Relaxed structures from a DFT study of interstitial Li inside the layer in free-standing monolayer 2H-WSe2

They can include metastable forms and reference structures, such as a clean host or a free molecule. Learned potentials proposed many of the starting structures, and made any amorphous part.

A slab (LiSe72W36, charge +1, net moment 2 μB), relaxed in HSE06:
109
Lattice="19.7233 0 0 -9.8616 17.0809 0 0 0 19" pbc="T T F"
Se 0.104 2.189 6.819
Se 8.017 15.896 6.819
Se 13.193 1.871 6.939
Se 14.837 4.719 6.939
Se -1.624 4.949 6.857
Se 4.763 16.012 6.857
Se 16.644 1.777 6.964
Se 6.579 1.896 7.014
Se 9.868 1.893 6.974
Se 4.951 4.748 7.003
Se 8.233 4.738 6.987
Se 11.529 4.73 6.964
Se 1.692 4.875 6.95
Se 3.304 7.624 6.987
Se 6.587 7.584 6.992
Se 9.874 7.58 6.987
Se 13.155 7.587 6.974
Se -3.303 7.653 6.966
Se 0.01 7.682 6.964
Se 4.911 10.407 6.987
Se 8.225 10.418 7.003
Se 11.509 10.434 7.014
Se -4.961 10.474 7.002
Se -1.678 10.481 6.986
Se 1.615 10.454 6.978
Se 3.213 13.23 6.964
Se 6.486 13.177 6.95
Se -3.344 13.317 7.03
Se -0.054 13.292 6.986
Se -1.69 16.139 7.002
Se 1.582 16.114 6.966
Se 3.306 1.869 7.054
Se -6.629 13.339 7.083
Se 9.895 13.282 7.054
Se -5.006 16.151 7.083
Se -8.577 16.338 7.458
W 18.679 0.602 8.405
W 9.841 0.001 8.643
W 11.549 2.823 8.614
W 14.884 2.793 8.57
W 1.72 3.008 8.618
W -1.51 3.159 8.552
W -3.268 5.732 8.604
W 9.889 5.677 8.639
W 13.191 5.667 8.614
W 0.005 5.79 8.617
W -1.652 8.583 8.637
W 1.648 8.577 8.647
W 14.781 8.556 8.643
W 3.257 11.364 8.647
W 8.117 14.087 8.618
W 1.603 14.219 8.637
W 4.849 14.18 8.617
W 6.37 16.808 8.552
W 3.263 17.044 8.604
W 6.574 0.016 8.695
W 8.244 2.848 8.655
W 4.955 2.863 8.683
W 3.31 5.741 8.655
W 6.596 5.695 8.657
W 4.94 8.535 8.658
W 8.227 8.52 8.657
W 11.517 8.517 8.655
W 6.544 11.342 8.655
W -3.312 11.403 8.671
W -0.026 11.402 8.652
W 9.859 11.357 8.683
W 13.135 11.379 8.695
W -4.956 14.248 8.732
W -1.67 14.247 8.671
W 3.29 0.015 8.809
W 11.493 14.223 8.81
Se 16.634 1.783 10.101
Se 13.233 1.879 10.247
Se 0.07 1.981 10.196
Se 14.85 4.68 10.247
Se 8.18 16.029 10.196
Se 6.61 1.926 10.341
Se 9.908 1.901 10.299
Se 8.252 4.744 10.313
Se 11.553 4.716 10.279
Se 1.645 4.849 10.313
Se 4.952 4.776 10.327
Se -1.626 4.877 10.328
Se 13.168 7.549 10.299
Se -3.295 7.61 10.288
Se 3.291 7.623 10.323
Se 6.588 7.583 10.324
Se 9.878 7.561 10.313
Se -0.001 7.654 10.304
Se -4.934 10.42 10.335
Se 4.905 10.418 10.323
Se 8.201 10.404 10.327
Se 11.497 10.392 10.341
Se -1.659 10.453 10.321
Se 1.619 10.452 10.32
Se 6.485 13.231 10.312
Se -0.02 13.29 10.321
Se 3.232 13.254 10.304
Se 4.824 16.05 10.328
Se -1.63 16.143 10.335
Se 1.623 16.129 10.288
Se 3.283 1.978 10.352
Se -6.567 13.232 10.404
Se 9.79 13.248 10.352
Se -3.284 13.283 10.352
Se -4.881 16.151 10.404
Se -8.148 16.091 10.591
Li -6.542 15.163 12.181

A slab (LiSe72W36, net moment 1 μB), relaxed in HSE06:
109
Lattice="19.7233 0 0 -9.8616 17.0809 0 0 0 19" pbc="T T F"
Se -0.025 1.915 7.039
Se 6.569 1.898 7.038
Se 9.851 1.903 7.031
Se 13.132 1.904 7.028
Se 16.414 1.902 7.032
Se 4.92 4.746 7.034
Se 8.205 4.749 7.032
Se -1.662 4.754 7.03
Se 1.63 4.752 7.029
Se 11.491 4.753 7.029
Se 14.776 4.752 7.028
Se -3.303 7.601 7.03
Se -0.014 7.597 7.03
Se 3.275 7.596 7.031
Se 6.563 7.599 7.03
Se 9.849 7.601 7.03
Se 13.135 7.602 7.031
Se -4.946 10.448 7.037
Se -1.656 10.444 7.032
Se 1.631 10.444 7.029
Se 4.919 10.444 7.028
Se 8.209 10.451 7.034
Se 11.496 10.452 7.042
Se -3.295 13.289 7.043
Se -0.011 13.29 7.031
Se 3.273 13.289 7.029
Se 6.561 13.293 7.036
Se 9.854 13.307 7.042
Se -4.898 16.117 7.006
Se -1.651 16.141 7.044
Se 1.632 16.135 7.028
Se 4.911 16.137 7.031
Se 8.173 16.128 7.006
Se 3.273 1.9 7.054
Se -6.586 13.302 7.057
Se -8.229 16.188 7.098
W 6.565 0.001 8.707
W 9.863 0.006 8.695
W 13.13 0.005 8.691
W 19.593 0.02 8.703
W 1.611 2.871 8.7
W 4.931 2.854 8.699
W 8.212 2.852 8.696
W 11.492 2.855 8.691
W 14.772 2.854 8.69
W 18.052 2.86 8.694
W -0.011 5.701 8.692
W 3.272 5.699 8.693
W 6.564 5.702 8.692
W 9.849 5.703 8.691
W 13.135 5.702 8.69
W 16.416 5.704 8.69
W -1.657 8.546 8.691
W 1.63 8.547 8.69
W 4.919 8.548 8.69
W 8.207 8.549 8.692
W 11.491 8.546 8.695
W 14.779 8.547 8.695
W -3.297 11.388 8.699
W -0.012 11.393 8.693
W 3.276 11.392 8.69
W 6.558 11.392 8.693
W 9.848 11.403 8.7
W 13.141 11.387 8.707
W -4.923 14.249 8.708
W -1.646 14.237 8.7
W 1.633 14.239 8.692
W 4.911 14.24 8.692
W 11.486 14.241 8.708
W 8.199 14.252 8.7
W -6.459 17.068 8.709
W 6.555 17.076 8.696
Se -8.245 16.198 10.322
Se -0.036 1.927 10.359
Se 3.275 1.917 10.353
Se 6.575 1.915 10.364
Se 9.856 1.906 10.356
Se 13.133 1.905 10.352
Se 16.409 1.905 10.353
Se -1.665 4.758 10.352
Se 1.629 4.76 10.36
Se 4.921 4.754 10.355
Se 8.207 4.754 10.353
Se 11.492 4.753 10.351
Se 14.776 4.752 10.352
Se -3.3 7.597 10.353
Se -0.013 7.598 10.352
Se 3.275 7.599 10.351
Se 6.562 7.6 10.352
Se 9.846 7.597 10.354
Se 13.135 7.596 10.355
Se -4.936 10.434 10.363
Se -1.65 10.439 10.356
Se 1.633 10.442 10.352
Se 4.916 10.443 10.354
Se 8.202 10.446 10.355
Se 11.486 10.438 10.359
Se -6.583 13.284 10.362
Se -3.281 13.28 10.362
Se -0.003 13.286 10.358
Se 3.273 13.287 10.354
Se 6.553 13.289 10.353
Se 9.84 13.298 10.364
Se -4.885 16.12 10.419
Se -1.634 16.139 10.357
Se 1.637 16.134 10.357
Se 4.906 16.137 10.354
Se 8.159 16.126 10.395
Li -6.686 15.238 11.994

A slab (LiSe72W36, charge +2, net moment 1 μB), relaxed in rev-vdW-DF2:
109
Lattice="19.8263 0 0 -9.9132 17.1701 0 0 0 19" pbc="T T F"
Se 0.078 2.181 6.718
Se -1.643 4.987 6.729
Se 8.083 16.016 6.727
Se 4.781 16.1 6.731
Se 13.254 1.885 6.835
Se 14.906 4.749 6.834
Se 1.689 4.89 6.834
Se 0.01 7.722 6.849
Se 6.531 13.264 6.836
Se 16.706 1.803 6.86
Se 3.292 1.862 6.946
Se 6.604 1.901 6.91
Se 9.914 1.904 6.866
Se 4.974 4.758 6.89
Se 8.274 4.76 6.879
Se 11.585 4.756 6.858
Se 6.624 7.62 6.871
Se 9.926 7.62 6.877
Se 13.22 7.629 6.866
Se -3.326 7.697 6.856
Se 3.323 7.655 6.871
Se -4.984 10.527 6.897
Se -1.684 10.535 6.875
Se 1.627 10.508 6.86
Se 4.945 10.464 6.87
Se 8.277 10.477 6.889
Se 11.57 10.492 6.908
Se 3.234 13.301 6.85
Se -3.353 13.382 6.926
Se -0.051 13.362 6.875
Se 9.948 13.369 6.941
Se -1.698 16.223 6.9
Se 1.587 16.201 6.857
Se -6.647 13.394 6.982
Se -5.013 16.224 6.982
Se -8.544 16.376 7.357
W 18.711 0.656 8.359
W 11.601 2.839 8.53
W 14.957 2.812 8.484
W 1.712 3.022 8.531
W -1.533 3.217 8.461
W 13.254 5.701 8.53
W -3.285 5.766 8.515
W 0.001 5.817 8.522
W -1.66 8.626 8.546
W 8.168 14.171 8.533
W 1.614 14.294 8.546
W 4.881 14.26 8.523
W 6.374 16.889 8.462
W 3.282 17.13 8.515
W 6.609 0.015 8.617
W 9.893 0.004 8.558
W 4.961 2.866 8.597
W 8.28 2.859 8.569
W 6.623 5.725 8.563
W 9.937 5.708 8.551
W 3.325 5.754 8.558
W 1.66 8.621 8.55
W 4.974 8.575 8.56
W 8.267 8.565 8.563
W 11.574 8.565 8.568
W 14.855 8.6 8.557
W 3.278 11.421 8.55
W 6.591 11.411 8.558
W 9.913 11.43 8.595
W 13.207 11.433 8.615
W -3.325 11.458 8.587
W -0.02 11.458 8.56
W -1.672 14.318 8.587
W -4.97 14.314 8.656
W 11.571 14.28 8.73
W -6.587 17.164 8.731
Se 16.725 1.792 10.031
Se 0.058 2.013 10.147
Se 8.221 16.119 10.142
Se 9.954 1.913 10.237
Se 13.296 1.888 10.18
Se 11.607 4.744 10.214
Se 14.925 4.712 10.181
Se 8.288 4.771 10.243
Se 1.648 4.877 10.24
Se 9.924 7.603 10.244
Se 13.232 7.591 10.235
Se -3.312 7.652 10.221
Se 0.004 7.694 10.23
Se 3.312 7.656 10.241
Se 1.635 10.503 10.247
Se 4.939 10.473 10.242
Se 3.255 13.32 10.229
Se 6.522 13.305 10.24
Se 1.633 16.212 10.221
Se 6.635 1.938 10.278
Se 3.278 1.972 10.289
Se 4.971 4.794 10.254
Se -1.64 4.916 10.271
Se 6.62 7.623 10.253
Se 11.554 10.449 10.276
Se -4.955 10.47 10.273
Se -1.659 10.503 10.252
Se 8.246 10.462 10.253
Se -6.585 13.289 10.349
Se -3.288 13.343 10.292
Se 9.845 13.326 10.293
Se -0.011 13.355 10.253
Se 4.844 16.132 10.269
Se -1.632 16.225 10.273
Se -4.889 16.222 10.352
Se -8.165 16.154 10.52
Li -6.612 15.27 12.282

A slab (LiSe72W36, charge +1, net moment 2 μB), relaxed in r2SCAN+rVV10:
109
Lattice="19.7951 0 0 -9.8975 17.143 0 0 0 19" pbc="T T F"
Se 0.104 2.191 6.803
Se 8.052 15.958 6.803
Se 13.239 1.88 6.932
Se 14.889 4.738 6.932
Se 1.698 4.889 6.944
Se -1.633 4.958 6.85
Se 6.512 13.228 6.944
Se 4.788 16.078 6.85
Se 16.692 1.792 6.954
Se 3.314 1.874 7.048
Se 6.601 1.904 7.007
Se 9.903 1.901 6.967
Se 11.57 4.749 6.957
Se 4.968 4.764 6.997
Se 8.262 4.757 6.981
Se 6.611 7.612 6.986
Se 9.909 7.61 6.981
Se 13.202 7.616 6.967
Se -3.315 7.678 6.96
Se 0.01 7.705 6.959
Se 3.316 7.65 6.982
Se 4.93 10.446 6.982
Se -4.978 10.512 6.995
Se -1.682 10.517 6.979
Se 1.622 10.492 6.973
Se 8.255 10.458 6.997
Se 11.549 10.474 7.007
Se -0.051 13.341 6.979
Se 3.229 13.282 6.959
Se 9.931 13.336 7.046
Se -3.354 13.365 7.023
Se -1.694 16.198 6.995
Se 1.591 16.174 6.96
Se -6.651 13.389 7.076
Se -5.023 16.209 7.076
Se -8.595 16.392 7.441
W 18.758 0.6 8.392
W -1.518 3.163 8.548
W 6.4 16.877 8.548
W 9.879 0.002 8.639
W 11.589 2.834 8.611
W 14.935 2.806 8.567
W 1.72 3.014 8.614
W -3.279 5.75 8.601
W 9.923 5.699 8.636
W 13.237 5.69 8.611
W 0.003 5.804 8.614
W -1.658 8.612 8.634
W 1.654 8.607 8.645
W 14.835 8.587 8.639
W -0.025 11.443 8.649
W 3.271 11.407 8.645
W 8.148 14.146 8.614
W 4.873 14.238 8.614
W 1.611 14.273 8.634
W 3.279 17.108 8.601
W 6.599 0.016 8.691
W 4.969 2.873 8.68
W 8.272 2.859 8.652
W 6.619 5.716 8.655
W 3.321 5.759 8.653
W 11.558 8.55 8.652
W 4.958 8.566 8.657
W 8.257 8.553 8.655
W -3.323 11.444 8.668
W 6.571 11.387 8.653
W 9.894 11.403 8.679
W 13.183 11.42 8.69
W -4.972 14.3 8.729
W -1.674 14.299 8.668
W 3.3 0.012 8.806
W 11.536 14.279 8.805
Se 16.678 1.8 10.107
Se 13.278 1.888 10.248
Se 0.068 1.977 10.197
Se 14.902 4.7 10.247
Se 8.221 16.095 10.196
Se 6.631 1.933 10.341
Se 9.942 1.909 10.299
Se 11.594 4.735 10.278
Se 4.968 4.791 10.329
Se 8.281 4.762 10.313
Se -1.634 4.886 10.328
Se 1.65 4.861 10.314
Se -3.307 7.636 10.288
Se 3.303 7.649 10.324
Se 6.611 7.611 10.325
Se 9.914 7.59 10.313
Se 13.215 7.578 10.299
Se -0.001 7.677 10.304
Se 8.233 10.445 10.328
Se 11.539 10.434 10.341
Se -4.952 10.458 10.334
Se -1.664 10.49 10.321
Se 1.626 10.49 10.32
Se 4.925 10.458 10.324
Se -0.019 13.339 10.321
Se 3.248 13.306 10.304
Se 6.512 13.284 10.313
Se 4.85 16.116 10.328
Se -1.635 16.202 10.334
Se 1.632 16.189 10.289
Se 3.292 1.978 10.352
Se -6.59 13.279 10.402
Se -3.295 13.331 10.352
Se 9.83 13.303 10.352
Se -4.897 16.21 10.403
Se -8.177 16.149 10.592
Li -6.56 15.214 12.197

A slab (LiSe72W36, charge +1), relaxed in rev-vdW-DF2:
109
Lattice="19.8263 0 0 -9.9132 17.1701 0 0 0 19" pbc="T T F"
Se -1.639 4.928 7.723
Se 4.705 16.099 7.699
Se 3.387 1.94 7.824
Se 6.66 1.922 7.815
Se 9.928 1.918 7.816
Se 13.224 1.894 7.823
Se 0.041 1.976 7.839
Se 1.687 4.828 7.798
Se 4.997 4.797 7.821
Se 8.29 4.788 7.817
Se 11.585 4.775 7.823
Se 14.893 4.754 7.827
Se 3.326 7.644 7.814
Se 6.634 7.645 7.813
Se 9.927 7.646 7.821
Se 13.22 7.637 7.818
Se -3.314 7.664 7.819
Se 0.02 7.669 7.819
Se -4.951 10.496 7.814
Se -1.656 10.492 7.812
Se 1.634 10.478 7.808
Se 4.943 10.469 7.816
Se 8.274 10.513 7.823
Se 11.563 10.515 7.818
Se -6.556 13.331 7.814
Se -3.285 13.341 7.813
Se -0.026 13.331 7.81
Se 3.222 13.287 7.809
Se 6.504 13.297 7.81
Se 8.007 16.1 7.767
Se -8.077 16.18 7.798
Se -4.844 16.206 7.797
Se -1.635 16.206 7.804
Se 1.572 16.192 7.812
Se 16.607 1.828 7.899
Se 9.906 13.437 7.851
W 3.481 0.003 9.5
W 6.676 0.002 9.501
W 9.89 0.002 9.501
Li 1.006 0.333 9.502
W 18.432 0.662 9.497
W 14.884 2.837 9.5
W 5.022 2.887 9.501
W 8.294 2.881 9.502
W 11.581 2.858 9.501
W 1.767 2.968 9.5
W -1.583 3.214 9.499
W 6.644 5.748 9.502
W 9.935 5.737 9.502
W 13.24 5.727 9.501
W -3.284 5.757 9.501
W 0.017 5.767 9.501
W 3.329 5.753 9.502
W -4.962 8.599 9.502
W -1.649 8.6 9.502
W 1.672 8.597 9.502
W 4.975 8.579 9.502
W 8.272 8.603 9.502
W 11.574 8.604 9.502
W -6.596 11.44 9.501
W -3.297 11.442 9.502
W -0.01 11.433 9.502
W 3.273 11.405 9.502
W 6.587 11.424 9.502
W 9.921 11.486 9.501
W 8.122 14.246 9.5
W -8.157 14.329 9.501
W -4.91 14.305 9.501
W -1.648 14.303 9.502
W 1.604 14.28 9.502
W 4.837 14.259 9.501
W 6.187 16.879 9.499
W 3.216 17.127 9.501
Se 16.608 1.827 11.098
Se 3.386 1.94 11.176
Se 6.66 1.922 11.188
Se 9.929 1.918 11.187
Se 13.225 1.893 11.178
Se 0.04 1.974 11.158
Se 1.686 4.827 11.204
Se 4.997 4.796 11.182
Se 8.29 4.787 11.187
Se 11.585 4.774 11.18
Se 14.893 4.753 11.175
Se 3.326 7.644 11.19
Se 6.634 7.645 11.191
Se 9.927 7.646 11.183
Se 13.221 7.636 11.185
Se -3.314 7.663 11.184
Se 0.019 7.668 11.184
Se -4.951 10.496 11.189
Se -1.656 10.491 11.192
Se 1.634 10.478 11.196
Se 4.944 10.47 11.188
Se 8.275 10.513 11.181
Se 11.563 10.516 11.185
Se -6.556 13.331 11.189
Se -3.285 13.342 11.19
Se -0.026 13.332 11.193
Se 3.223 13.288 11.194
Se 6.505 13.299 11.192
Se 9.906 13.438 11.15
Se 8.01 16.102 11.23
Se -8.076 16.179 11.204
Se -4.845 16.207 11.205
Se -1.635 16.206 11.199
Se 1.573 16.193 11.191
Se -1.639 4.926 11.278
Se 4.707 16.1 11.301

A slab (LiSe72W36, net moment 3 μB), relaxed in rev-vdW-DF2:
109
Lattice="19.8263 0 0 -9.9132 17.1701 0 0 0 19" pbc="T T F"
Se 1.652 4.925 7.695
Se -4.821 16.136 7.698
Se 8.125 16.136 7.697
Se 6.619 1.896 7.821
Se 9.92 1.907 7.816
Se 13.211 1.908 7.815
Se 16.512 1.897 7.82
Se -1.649 4.782 7.819
Se 4.954 4.782 7.82
Se 8.26 4.767 7.824
Se 11.565 4.77 7.818
Se 14.871 4.767 7.824
Se -3.309 7.635 7.815
Se 6.613 7.635 7.815
Se 9.915 7.629 7.818
Se 13.216 7.629 7.818
Se -0.013 7.666 7.822
Se 3.317 7.666 7.821
Se -4.955 10.485 7.816
Se -1.646 10.495 7.812
Se 1.652 10.502 7.813
Se 4.95 10.495 7.811
Se 8.259 10.485 7.815
Se 11.565 10.493 7.824
Se -6.595 13.349 7.822
Se -3.279 13.324 7.823
Se 0.009 13.348 7.814
Se 3.295 13.348 7.813
Se 6.583 13.324 7.822
Se 9.899 13.348 7.821
Se -1.615 16.207 7.823
Se 1.652 16.208 7.812
Se 4.918 16.208 7.822
Se 0.014 1.899 7.896
Se 3.292 1.898 7.897
Se -8.262 16.229 7.898
W 9.937 0.001 9.501
W 13.194 0.001 9.5
Li 1.652 0.951 9.501
W 4.99 2.88 9.5
W 8.269 2.851 9.5
W 11.565 2.863 9.5
W 14.861 2.851 9.5
W 18.141 2.88 9.499
W 1.653 3.24 9.498
W -3.3 5.734 9.499
W 6.605 5.734 9.5
W 9.915 5.723 9.5
W 13.216 5.723 9.5
W 0.025 5.755 9.499
W 3.28 5.756 9.499
W -1.666 8.603 9.5
W 1.652 8.608 9.499
W 4.97 8.603 9.5
W 8.263 8.582 9.5
W 11.565 8.581 9.5
W 14.867 8.582 9.5
W -6.597 11.442 9.501
W -3.295 11.424 9.501
W 0.003 11.447 9.5
W 3.301 11.447 9.5
W 6.599 11.424 9.5
W 9.901 11.443 9.5
W -4.915 14.311 9.502
W -1.631 14.294 9.501
W 1.652 14.304 9.501
W 4.935 14.295 9.5
W 8.219 14.311 9.5
W 11.564 14.268 9.501
W -6.28 16.978 9.501
W 9.584 16.979 9.5
W -3.288 17.13 9.501
W 6.592 17.131 9.5
Se 0.014 1.9 11.102
Se 3.291 1.899 11.102
Se -8.263 16.23 11.103
Se 6.619 1.897 11.18
Se 9.92 1.908 11.185
Se 13.211 1.908 11.185
Se 16.512 1.897 11.179
Se -1.649 4.782 11.178
Se 4.953 4.782 11.179
Se 8.26 4.768 11.176
Se 11.565 4.77 11.182
Se 14.871 4.767 11.175
Se -3.308 7.634 11.184
Se 6.613 7.635 11.184
Se 9.914 7.629 11.182
Se 13.216 7.629 11.182
Se -0.012 7.666 11.177
Se 3.317 7.666 11.177
Se -4.955 10.485 11.185
Se -1.646 10.495 11.189
Se 1.652 10.501 11.187
Se 4.95 10.495 11.188
Se 8.258 10.485 11.185
Se 11.565 10.492 11.177
Se -6.596 13.349 11.18
Se -3.279 13.324 11.179
Se 0.009 13.348 11.188
Se 3.295 13.348 11.187
Se 6.583 13.324 11.178
Se 9.899 13.348 11.18
Se -1.614 16.207 11.179
Se 1.652 16.208 11.189
Se 4.919 16.208 11.178
Se 1.652 4.924 11.302
Se -4.821 16.136 11.305
Se 8.125 16.137 11.303

A slab (LiSe72W36, charge -1, net moment 2 μB), relaxed in rev-vdW-DF2:
109
Lattice="19.8263 0 0 -9.9132 17.1701 0 0 0 19" pbc="T T F"
Se 1.653 4.928 7.7
Se -4.818 16.136 7.7
Se 8.123 16.136 7.7
Se 6.612 1.894 7.822
Se 9.917 1.907 7.817
Se 13.214 1.907 7.817
Se 16.519 1.894 7.822
Se -1.642 4.778 7.822
Se 4.947 4.777 7.822
Se 8.255 4.765 7.826
Se 11.566 4.769 7.82
Se 14.877 4.765 7.825
Se -3.306 7.634 7.816
Se 6.611 7.634 7.816
Se 9.914 7.63 7.82
Se 13.217 7.63 7.82
Se -0.01 7.669 7.822
Se 3.315 7.668 7.822
Se -4.954 10.489 7.817
Se -1.645 10.496 7.811
Se 1.653 10.504 7.812
Se 4.95 10.496 7.811
Se 8.259 10.489 7.817
Se 11.566 10.5 7.825
Se -3.276 13.325 7.822
Se 0.011 13.348 7.812
Se 3.293 13.348 7.812
Se 6.58 13.326 7.822
Se -6.596 13.357 7.822
Se 9.9 13.358 7.822
Se -1.614 16.205 7.823
Se 1.653 16.208 7.811
Se 4.918 16.205 7.822
Se 0.016 1.897 7.894
Se 3.288 1.896 7.893
Se -8.262 16.234 7.895
W 9.937 -0.001 9.5
W 13.194 -0.001 9.5
Li 1.652 0.952 9.503
W 8.266 2.848 9.499
W 14.865 2.849 9.5
W 4.977 2.872 9.499
W 11.565 2.861 9.5
W 18.155 2.873 9.5
W 1.652 3.228 9.499
W -3.296 5.734 9.5
W 6.601 5.733 9.499
W 9.913 5.722 9.5
W 13.219 5.722 9.5
W 0.035 5.763 9.499
W 3.271 5.761 9.499
W -4.957 8.584 9.5
W -1.664 8.605 9.5
W 1.652 8.614 9.5
W 4.969 8.605 9.5
W 8.262 8.584 9.5
W 11.566 8.585 9.5
W -6.595 11.447 9.5
W -3.292 11.426 9.5
W 0.005 11.448 9.5
W 3.3 11.448 9.5
W 6.596 11.426 9.5
W 9.9 11.448 9.5
W -4.904 14.318 9.5
W -1.626 14.292 9.5
W 1.652 14.303 9.5
W 4.93 14.292 9.5
W 8.207 14.318 9.5
W 11.565 14.285 9.5
W -6.29 16.984 9.5
W 9.594 16.985 9.5
W -3.287 17.12 9.5
W 6.592 17.119 9.5
Se 0.017 1.899 11.106
Se 3.289 1.898 11.106
Se -8.261 16.234 11.106
Se 6.612 1.894 11.178
Se 9.917 1.907 11.183
Se 13.214 1.907 11.183
Se 16.519 1.894 11.178
Se -1.642 4.778 11.177
Se 4.947 4.777 11.177
Se 8.255 4.765 11.173
Se 11.566 4.769 11.18
Se 14.877 4.765 11.174
Se -3.306 7.634 11.183
Se 6.611 7.634 11.183
Se 9.914 7.63 11.18
Se 13.217 7.63 11.18
Se -0.01 7.669 11.177
Se 3.315 7.668 11.177
Se -4.954 10.488 11.183
Se -1.645 10.496 11.188
Se 1.653 10.504 11.187
Se 4.95 10.496 11.188
Se 8.259 10.489 11.183
Se 11.566 10.5 11.174
Se -3.276 13.325 11.178
Se 0.011 13.348 11.187
Se 3.293 13.347 11.188
Se 6.58 13.326 11.178
Se -6.595 13.357 11.177
Se 9.9 13.358 11.178
Se -1.614 16.205 11.177
Se 1.652 16.208 11.189
Se 4.918 16.205 11.178
Se 1.653 4.928 11.299
Se -4.818 16.136 11.3
Se 8.123 16.136 11.3

A slab (LiSe72W36, charge -2, net moment 1 μB), relaxed in rev-vdW-DF2:
109
Lattice="19.8263 0 0 -9.9132 17.1701 0 0 0 19" pbc="T T F"
Se -4.815 16.134 7.649
Se 1.651 4.919 7.691
Se 8.131 16.142 7.69
Se 6.604 1.882 7.822
Se 9.914 1.904 7.816
Se 13.21 1.906 7.818
Se 16.514 1.895 7.822
Se -1.646 4.783 7.822
Se 4.943 4.768 7.821
Se 8.248 4.758 7.828
Se 11.562 4.769 7.822
Se 14.876 4.766 7.826
Se -3.306 7.638 7.818
Se 6.609 7.632 7.818
Se 9.913 7.632 7.821
Se 13.216 7.634 7.822
Se -0.01 7.665 7.824
Se 3.313 7.66 7.827
Se -4.953 10.494 7.816
Se -1.642 10.498 7.81
Se 1.655 10.503 7.812
Se 4.952 10.496 7.811
Se 8.261 10.492 7.818
Se 11.569 10.51 7.828
Se -3.278 13.331 7.829
Se 0.015 13.346 7.81
Se 3.297 13.347 7.812
Se 6.589 13.333 7.827
Se -6.589 13.371 7.822
Se 9.908 13.367 7.821
Se -1.619 16.204 7.829
Se 1.653 16.205 7.81
Se 4.923 16.208 7.824
Se -0.001 1.909 7.892
Se 3.271 1.892 7.906
Se -8.263 16.254 7.906
Li 1.711 0.92 9.502
W 8.263 2.839 9.5
W 4.967 2.868 9.5
W 11.561 2.86 9.5
W 14.859 2.851 9.5
W 18.153 2.874 9.5
W 1.622 3.225 9.5
W -3.3 5.738 9.5
W 3.263 5.747 9.5
W 6.595 5.73 9.5
W 9.908 5.722 9.5
W 13.218 5.723 9.5
W 0.044 5.758 9.5
W -4.957 8.589 9.5
W -1.662 8.609 9.5
W 1.651 8.613 9.5
W 4.968 8.604 9.5
W 8.261 8.585 9.5
W 11.564 8.59 9.5
W -3.288 11.423 9.5
W 0.008 11.449 9.499
W 3.303 11.448 9.499
W 6.598 11.427 9.5
W -6.588 11.456 9.5
W 9.901 11.455 9.5
W -1.618 14.289 9.5
W 1.654 14.301 9.499
W 4.932 14.295 9.5
W 8.22 14.333 9.5
W 11.566 14.296 9.5
W -4.897 14.36 9.5
W -6.241 16.959 9.5
W 9.582 17.015 9.5
W -3.32 17.093 9.5
W 6.602 17.114 9.5
W 0.028 17.168 9.5
W 3.279 17.166 9.5
Se -0.001 1.909 11.109
Se 3.271 1.892 11.095
Se -8.263 16.253 11.095
Se 6.604 1.882 11.178
Se 9.914 1.903 11.183
Se 13.21 1.905 11.181
Se 16.514 1.895 11.178
Se -1.646 4.783 11.178
Se 4.943 4.769 11.179
Se 8.248 4.758 11.172
Se 11.563 4.769 11.178
Se 14.876 4.766 11.174
Se -3.306 7.639 11.181
Se 6.609 7.632 11.182
Se 9.913 7.632 11.178
Se 13.216 7.634 11.178
Se -0.01 7.665 11.175
Se 3.313 7.66 11.173
Se -4.953 10.494 11.183
Se -1.642 10.498 11.189
Se 1.655 10.503 11.186
Se 4.952 10.496 11.188
Se 8.26 10.492 11.182
Se 11.569 10.51 11.172
Se -3.277 13.331 11.17
Se 0.015 13.346 11.189
Se 3.297 13.347 11.187
Se 6.588 13.333 11.173
Se -6.589 13.371 11.178
Se 9.908 13.367 11.179
Se -1.619 16.204 11.17
Se 1.653 16.205 11.189
Se 4.922 16.208 11.175
Se 1.651 4.92 11.31
Se 8.13 16.142 11.31
Se -4.814 16.134 11.351
